Relaxed structures from a DFT study of CF3C(O)2CHC(CF3)O adsorbed on Ir(211)

They can include metastable forms and reference structures, such as a clean host or a free molecule. Learned potentials proposed many of the starting structures, and made any amorphous part.

A slab (C5F6HIr120O3), relaxed in rev-vdW-DF2 with the first 60 atoms held:
135
Lattice="13.643 0 0 -2.7286 13.3674 0 0 0 25" pbc="T T F"
Ir 6.822 0 6
Ir -0.273 1.337 6
Ir 6.276 2.674 6
Ir -0.819 4.01 6
Ir 5.73 5.347 6
Ir -1.364 6.684 6
Ir 5.184 8.02 6
Ir -1.91 9.357 6
Ir 4.639 10.694 6
Ir -2.456 12.031 6
Ir 2.183 0.446 6.788
Ir 8.732 1.782 6.788
Ir 1.637 3.119 6.788
Ir 8.186 4.456 6.788
Ir 1.091 5.792 6.788
Ir 7.64 7.129 6.788
Ir 0.546 8.466 6.788
Ir 7.094 9.803 6.788
Ir 0 11.139 6.788
Ir 6.549 12.476 6.788
Ir 11.187 0.891 7.575
Ir 4.093 2.228 7.575
Ir 10.642 3.565 7.575
Ir 3.547 4.901 7.575
Ir 10.096 6.238 7.575
Ir 3.002 7.575 7.575
Ir 9.55 8.912 7.575
Ir 2.456 10.248 7.575
Ir 9.004 11.585 7.575
Ir 1.91 12.922 7.575
Ir 0 0 8.363
Ir 6.549 1.337 8.363
Ir -0.546 2.674 8.363
Ir 6.003 4.01 8.363
Ir -1.091 5.347 8.363
Ir 5.457 6.684 8.363
Ir -1.637 8.02 8.363
Ir 4.912 9.357 8.363
Ir -2.183 10.694 8.363
Ir 4.366 12.031 8.363
Ir 9.004 0.446 9.151
Ir 1.91 1.782 9.151
Ir 8.459 3.119 9.151
Ir 1.364 4.456 9.151
Ir 7.913 5.792 9.151
Ir 0.819 7.129 9.151
Ir 7.367 8.466 9.151
Ir 0.273 9.803 9.151
Ir 6.822 11.139 9.151
Ir -0.273 12.476 9.151
Ir 4.366 0.891 9.938
Ir 10.914 2.228 9.938
Ir 3.82 3.565 9.938
Ir 10.369 4.901 9.938
Ir 3.274 6.238 9.938
Ir 9.823 7.575 9.938
Ir 2.729 8.912 9.938
Ir 9.277 10.248 9.938
Ir 2.183 11.585 9.938
Ir 8.732 12.922 9.938
Ir 13.344 1.331 10.718
Ir 6.256 2.671 10.714
Ir 12.798 4.007 10.717
Ir 5.709 5.348 10.722
Ir 12.254 6.676 10.717
Ir 5.166 8.02 10.716
Ir 11.706 9.35 10.722
Ir 4.62 10.684 10.723
Ir 11.159 12.025 10.718
Ir 4.068 13.362 10.72
Ir 8.697 1.775 11.446
Ir 6.521 12.463 11.449
Ir 2.145 0.437 11.454
Ir 1.599 3.111 11.454
Ir 8.15 4.474 11.49
Ir 1.054 5.785 11.454
Ir 7.605 7.13 11.498
Ir 0.506 8.46 11.457
Ir 7.067 9.781 11.488
Ir -0.041 11.13 11.459
Ir 11.194 0.883 12.254
Ir 4.1 2.231 12.259
Ir 10.642 3.572 12.252
Ir 3.553 4.902 12.261
Ir 10.078 6.253 12.283
Ir 3.004 7.575 12.261
Ir 9.538 8.907 12.306
Ir 2.463 10.25 12.262
Ir 9.009 11.565 12.276
Ir 1.915 12.921 12.26
Ir 6.539 1.335 13.143
Ir 13.091 2.674 13.136
Ir 5.992 4.001 13.124
Ir -1.093 5.349 13.136
Ir 5.433 6.691 13.098
Ir 11.997 8.017 13.133
Ir 4.907 9.357 13.149
Ir 11.437 10.694 13.142
Ir 4.362 12.03 13.143
Ir 10.911 13.366 13.14
Ir 8.971 0.447 13.772
Ir 1.885 1.776 13.776
Ir 8.438 3.092 13.772
Ir 1.344 4.451 13.777
Ir 0.795 7.127 13.776
Ir 0.253 9.8 13.779
Ir 6.794 11.16 13.771
Ir -0.295 12.47 13.779
Ir 7.898 5.776 13.851
Ir 7.337 8.459 13.918
Ir 4.258 0.869 14.501
Ir 10.817 2.201 14.497
Ir 3.712 3.535 14.499
Ir 10.318 4.819 14.5
Ir 3.168 6.226 14.5
Ir 9.863 7.52 14.539
Ir 2.621 8.892 14.504
Ir 9.219 10.3 14.55
Ir 2.076 11.566 14.504
Ir 8.628 12.945 14.495
O 7.131 5.811 15.844
C 7.076 8.231 16.061
C 6.694 6.853 16.388
O 9.45 7.686 16.439
H 6.33 8.943 16.44
O 8.822 9.921 16.421
C 8.48 8.623 16.759
F 4.531 6.009 16.977
C 5.672 6.536 17.522
F 5.312 7.63 18.208
C 8.393 8.643 18.32
F 6.154 5.616 18.366
F 7.435 9.495 18.743
F 8.101 7.41 18.8
F 9.564 9.025 18.854

A slab (C5F6HIr120O3), relaxed in rev-vdW-DF2 with the first 60 atoms held:
135
Lattice="13.643 0 0 -2.7286 13.3674 0 0 0 25" pbc="T T F"
Ir 6.822 0 6
Ir -0.273 1.337 6
Ir 6.276 2.674 6
Ir -0.819 4.01 6
Ir 5.73 5.347 6
Ir -1.364 6.684 6
Ir 5.184 8.02 6
Ir -1.91 9.357 6
Ir 4.639 10.694 6
Ir -2.456 12.031 6
Ir 2.183 0.446 6.788
Ir 8.732 1.782 6.788
Ir 1.637 3.119 6.788
Ir 8.186 4.456 6.788
Ir 1.091 5.792 6.788
Ir 7.64 7.129 6.788
Ir 0.546 8.466 6.788
Ir 7.094 9.803 6.788
Ir 0 11.139 6.788
Ir 6.549 12.476 6.788
Ir 11.187 0.891 7.575
Ir 4.093 2.228 7.575
Ir 10.642 3.565 7.575
Ir 3.547 4.901 7.575
Ir 10.096 6.238 7.575
Ir 3.002 7.575 7.575
Ir 9.55 8.912 7.575
Ir 2.456 10.248 7.575
Ir 9.004 11.585 7.575
Ir 1.91 12.922 7.575
Ir 0 0 8.363
Ir 6.549 1.337 8.363
Ir -0.546 2.674 8.363
Ir 6.003 4.01 8.363
Ir -1.091 5.347 8.363
Ir 5.457 6.684 8.363
Ir -1.637 8.02 8.363
Ir 4.912 9.357 8.363
Ir -2.183 10.694 8.363
Ir 4.366 12.031 8.363
Ir 9.004 0.446 9.151
Ir 1.91 1.782 9.151
Ir 8.459 3.119 9.151
Ir 1.364 4.456 9.151
Ir 7.913 5.792 9.151
Ir 0.819 7.129 9.151
Ir 7.367 8.466 9.151
Ir 0.273 9.803 9.151
Ir 6.822 11.139 9.151
Ir -0.273 12.476 9.151
Ir 4.366 0.891 9.938
Ir 10.914 2.228 9.938
Ir 3.82 3.565 9.938
Ir 10.369 4.901 9.938
Ir 3.274 6.238 9.938
Ir 9.823 7.575 9.938
Ir 2.729 8.912 9.938
Ir 9.277 10.248 9.938
Ir 2.183 11.585 9.938
Ir 8.732 12.922 9.938
Ir 13.341 1.33 10.716
Ir 6.252 2.668 10.718
Ir 12.794 3.999 10.72
Ir 5.707 5.345 10.718
Ir 12.255 6.681 10.715
Ir 5.16 8.015 10.721
Ir 11.707 9.352 10.724
Ir 4.619 10.69 10.718
Ir 11.156 12.027 10.722
Ir 4.07 13.364 10.72
Ir 8.152 4.456 11.446
Ir 0.516 8.461 11.448
Ir 2.143 0.435 11.455
Ir 8.702 1.78 11.451
Ir 1.6 3.11 11.455
Ir 1.049 5.784 11.46
Ir 7.606 7.147 11.493
Ir 7.065 9.777 11.495
Ir -0.042 11.132 11.459
Ir 6.526 12.463 11.452
Ir 11.19 0.891 12.262
Ir 4.096 2.226 12.258
Ir 10.647 3.595 12.293
Ir 3.551 4.901 12.261
Ir 10.094 6.237 12.255
Ir 3.005 7.575 12.263
Ir 9.554 8.913 12.301
Ir 2.458 10.251 12.261
Ir 9.018 11.556 12.291
Ir 1.915 12.922 12.261
Ir 6.547 1.341 13.141
Ir 13.095 2.674 13.139
Ir 5.989 3.994 13.141
Ir 12.546 5.345 13.123
Ir 5.452 6.677 13.131
Ir -1.623 8.02 13.121
Ir 4.886 9.362 13.118
Ir 11.443 10.69 13.142
Ir 4.363 12.035 13.144
Ir 10.911 13.365 13.141
Ir 7.863 5.733 13.749
Ir 8.969 0.44 13.774
Ir 1.887 1.777 13.779
Ir 8.455 3.124 13.782
Ir 1.349 4.451 13.782
Ir 0.805 7.129 13.78
Ir 0.253 9.795 13.778
Ir 6.794 11.169 13.771
Ir -0.292 12.472 13.782
Ir 7.309 8.475 13.867
Ir 4.261 0.871 14.502
Ir 10.822 2.179 14.502
Ir 3.716 3.539 14.502
Ir 3.176 6.22 14.506
Ir 9.753 7.505 14.504
Ir 2.626 8.893 14.507
Ir 2.08 11.563 14.503
Ir 8.633 12.946 14.502
Ir 10.289 4.874 14.594
Ir 9.225 10.264 14.575
O 6.95 8.532 15.859
C 8.887 7.324 16.425
O 8.827 9.805 16.425
O 10.514 5.562 16.452
H 8.203 6.47 16.517
C 10.28 6.919 16.496
C 8.091 8.628 16.659
F -1.024 7.235 16.761
F 11.352 8.972 17.132
C 11.414 7.633 17.233
C 7.587 8.72 18.132
F 6.801 9.795 18.316
F 11.368 7.309 18.547
F 6.877 7.615 18.46
F 8.635 8.806 18.979

A slab (C5F6HIr120O3), relaxed in rev-vdW-DF2 with the first 60 atoms held:
135
Lattice="13.643 0 0 -2.7286 13.3674 0 0 0 25" pbc="T T F"
Ir 6.822 0 6
Ir -0.273 1.337 6
Ir 6.276 2.674 6
Ir -0.819 4.01 6
Ir 5.73 5.347 6
Ir -1.364 6.684 6
Ir 5.184 8.02 6
Ir -1.91 9.357 6
Ir 4.639 10.694 6
Ir -2.456 12.031 6
Ir 2.183 0.446 6.788
Ir 8.732 1.782 6.788
Ir 1.637 3.119 6.788
Ir 8.186 4.456 6.788
Ir 1.091 5.792 6.788
Ir 7.64 7.129 6.788
Ir 0.546 8.466 6.788
Ir 7.094 9.803 6.788
Ir 0 11.139 6.788
Ir 6.549 12.476 6.788
Ir 11.187 0.891 7.575
Ir 4.093 2.228 7.575
Ir 10.642 3.565 7.575
Ir 3.547 4.901 7.575
Ir 10.096 6.238 7.575
Ir 3.002 7.575 7.575
Ir 9.55 8.912 7.575
Ir 2.456 10.248 7.575
Ir 9.004 11.585 7.575
Ir 1.91 12.922 7.575
Ir 0 0 8.363
Ir 6.549 1.337 8.363
Ir -0.546 2.674 8.363
Ir 6.003 4.01 8.363
Ir -1.091 5.347 8.363
Ir 5.457 6.684 8.363
Ir -1.637 8.02 8.363
Ir 4.912 9.357 8.363
Ir -2.183 10.694 8.363
Ir 4.366 12.031 8.363
Ir 9.004 0.446 9.151
Ir 1.91 1.782 9.151
Ir 8.459 3.119 9.151
Ir 1.364 4.456 9.151
Ir 7.913 5.792 9.151
Ir 0.819 7.129 9.151
Ir 7.367 8.466 9.151
Ir 0.273 9.803 9.151
Ir 6.822 11.139 9.151
Ir -0.273 12.476 9.151
Ir 4.366 0.891 9.938
Ir 10.914 2.228 9.938
Ir 3.82 3.565 9.938
Ir 10.369 4.901 9.938
Ir 3.274 6.238 9.938
Ir 9.823 7.575 9.938
Ir 2.729 8.912 9.938
Ir 9.277 10.248 9.938
Ir 2.183 11.585 9.938
Ir 8.732 12.922 9.938
Ir 13.349 1.333 10.715
Ir 6.25 2.673 10.72
Ir 12.803 4.005 10.715
Ir 5.704 5.344 10.725
Ir 12.259 6.681 10.714
Ir 5.157 8.015 10.718
Ir 11.711 9.353 10.72
Ir 4.612 10.688 10.717
Ir 11.168 12.03 10.715
Ir 4.065 13.358 10.717
Ir 0.513 8.459 11.449
Ir 2.146 0.455 11.486
Ir 8.687 1.773 11.46
Ir 1.595 3.117 11.517
Ir 8.152 4.451 11.452
Ir 1.058 5.771 11.486
Ir 7.601 7.123 11.456
Ir 7.058 9.795 11.456
Ir -0.028 11.142 11.452
Ir 6.514 12.468 11.454
Ir 11.187 0.891 12.263
Ir 4.073 2.22 12.286
Ir 10.645 3.566 12.265
Ir 3.538 4.888 12.292
Ir 10.101 6.24 12.261
Ir 3.009 7.56 12.261
Ir 9.557 8.914 12.261
Ir 2.46 10.261 12.257
Ir 9.014 11.586 12.262
Ir 1.914 12.945 12.286
Ir 6.536 1.335 13.124
Ir 13.062 2.663 13.084
Ir 6.017 4.009 13.119
Ir 12.528 5.357 13.112
Ir 5.458 6.676 13.135
Ir 11.998 8.024 13.144
Ir 4.907 9.358 13.138
Ir -2.183 10.7 13.142
Ir 4.366 12.034 13.142
Ir 10.904 13.355 13.12
Ir 8.986 0.442 13.782
Ir 1.883 1.779 13.834
Ir 8.445 3.117 13.78
Ir 7.896 5.789 13.78
Ir 0.791 7.145 13.775
Ir 7.348 8.463 13.781
Ir 0.247 9.792 13.776
Ir 6.801 11.135 13.78
Ir -0.273 12.457 13.778
Ir 1.334 4.462 13.856
Ir 10.812 2.208 14.513
Ir 10.266 4.883 14.508
Ir 3.191 6.292 14.506
Ir 9.72 7.555 14.505
Ir 2.632 8.902 14.498
Ir 9.175 10.228 14.503
Ir 2.098 11.533 14.502
Ir 8.628 12.901 14.506
Ir 4.338 0.862 14.57
Ir 3.799 3.591 14.561
O 1.344 1.83 15.754
O 0.789 4.099 15.76
C 1.506 3.063 16.381
O 4.149 1.317 16.494
C 2.976 3.505 16.512
C 4.149 2.668 16.558
F 6.525 2.658 16.806
H 3.067 4.457 17.048
F 5.496 4.545 17.216
C 5.388 3.197 17.292
F -0.428 2.561 17.723
C 0.872 2.898 17.801
F 1.52 1.94 18.498
F 0.965 4.053 18.501
F 5.307 2.869 18.603

A slab (C5F6HIr120O3), relaxed in rev-vdW-DF2 with the first 60 atoms held:
135
Lattice="13.643 0 0 -2.7286 13.3674 0 0 0 25" pbc="T T F"
Ir 6.822 0 6
Ir -0.273 1.337 6
Ir 6.276 2.674 6
Ir -0.819 4.01 6
Ir 5.73 5.347 6
Ir -1.364 6.684 6
Ir 5.184 8.02 6
Ir -1.91 9.357 6
Ir 4.639 10.694 6
Ir -2.456 12.031 6
Ir 2.183 0.446 6.788
Ir 8.732 1.782 6.788
Ir 1.637 3.119 6.788
Ir 8.186 4.456 6.788
Ir 1.091 5.792 6.788
Ir 7.64 7.129 6.788
Ir 0.546 8.466 6.788
Ir 7.094 9.803 6.788
Ir 0 11.139 6.788
Ir 6.549 12.476 6.788
Ir 11.187 0.891 7.575
Ir 4.093 2.228 7.575
Ir 10.642 3.565 7.575
Ir 3.547 4.901 7.575
Ir 10.096 6.238 7.575
Ir 3.002 7.575 7.575
Ir 9.55 8.912 7.575
Ir 2.456 10.248 7.575
Ir 9.004 11.585 7.575
Ir 1.91 12.922 7.575
Ir 0 0 8.363
Ir 6.549 1.337 8.363
Ir -0.546 2.674 8.363
Ir 6.003 4.01 8.363
Ir -1.091 5.347 8.363
Ir 5.457 6.684 8.363
Ir -1.637 8.02 8.363
Ir 4.912 9.357 8.363
Ir -2.183 10.694 8.363
Ir 4.366 12.031 8.363
Ir 9.004 0.446 9.151
Ir 1.91 1.782 9.151
Ir 8.459 3.119 9.151
Ir 1.364 4.456 9.151
Ir 7.913 5.792 9.151
Ir 0.819 7.129 9.151
Ir 7.367 8.466 9.151
Ir 0.273 9.803 9.151
Ir 6.822 11.139 9.151
Ir -0.273 12.476 9.151
Ir 4.366 0.891 9.938
Ir 10.914 2.228 9.938
Ir 3.82 3.565 9.938
Ir 10.369 4.901 9.938
Ir 3.274 6.238 9.938
Ir 9.823 7.575 9.938
Ir 2.729 8.912 9.938
Ir 9.277 10.248 9.938
Ir 2.183 11.585 9.938
Ir 8.732 12.922 9.938
Ir 13.346 1.331 10.717
Ir 6.249 2.665 10.713
Ir 12.801 4.005 10.717
Ir 12.253 6.678 10.715
Ir 5.155 8.012 10.736
Ir 11.72 9.353 10.709
Ir 11.161 12.024 10.717
Ir 4.064 13.363 10.712
Ir 5.695 5.357 10.76
Ir 4.607 10.677 10.751
Ir 8.695 1.771 11.449
Ir 8.149 4.442 11.446
Ir 7.617 7.122 11.444
Ir 2.149 0.441 11.451
Ir 1.606 3.116 11.454
Ir 1.059 5.785 11.455
Ir 0.513 8.457 11.457
Ir 7.054 9.788 11.476
Ir -0.036 11.13 11.454
Ir 6.508 12.47 11.453
Ir 11.191 0.893 12.255
Ir 4.098 2.24 12.265
Ir 10.643 3.557 12.254
Ir 3.534 4.924 12.294
Ir 10.104 6.234 12.252
Ir 2.99 7.573 12.271
Ir 9.53 8.911 12.27
Ir 2.448 10.235 12.295
Ir 9.007 11.59 12.252
Ir 1.915 12.917 12.262
Ir 6.544 1.33 13.139
Ir 13.083 2.665 13.138
Ir 6.008 3.992 13.136
Ir 12.542 5.34 13.138
Ir 11.997 8.029 13.124
Ir 4.926 9.385 13.14
Ir 11.436 10.697 13.124
Ir 4.359 12.037 13.131
Ir 10.91 13.365 13.143
Ir 5.482 6.649 13.192
Ir 8.985 0.441 13.782
Ir 1.878 1.779 13.775
Ir 8.442 3.1 13.781
Ir 1.311 4.426 13.776
Ir 7.953 5.739 13.759
Ir 0.765 7.116 13.757
Ir 7.407 8.457 13.81
Ir 0.238 9.813 13.771
Ir 6.829 11.174 13.784
Ir -0.312 12.469 13.771
Ir 4.248 0.872 14.499
Ir 10.818 2.203 14.5
Ir 3.704 3.52 14.506
Ir 10.299 4.866 14.503
Ir 9.773 7.535 14.502
Ir 9.201 10.246 14.505
Ir 2.054 11.61 14.506
Ir 8.646 12.918 14.503
Ir 3.165 6.191 14.567
Ir 2.536 8.911 14.595
O 6.156 7.464 15.206
O 4.535 9.137 15.28
C 5.117 8.038 15.95
C 4.168 6.886 16.291
O 2.152 8.253 16.488
C 2.783 7.09 16.63
H 4.686 6.069 16.802
F 6.603 9.622 17.003
F 0.799 5.971 17.331
C 5.732 8.625 17.264
C 2.096 6.17 17.641
F 2.701 4.96 17.724
F 6.391 7.664 17.948
F 4.756 9.112 18.055
F 2.142 6.733 18.872
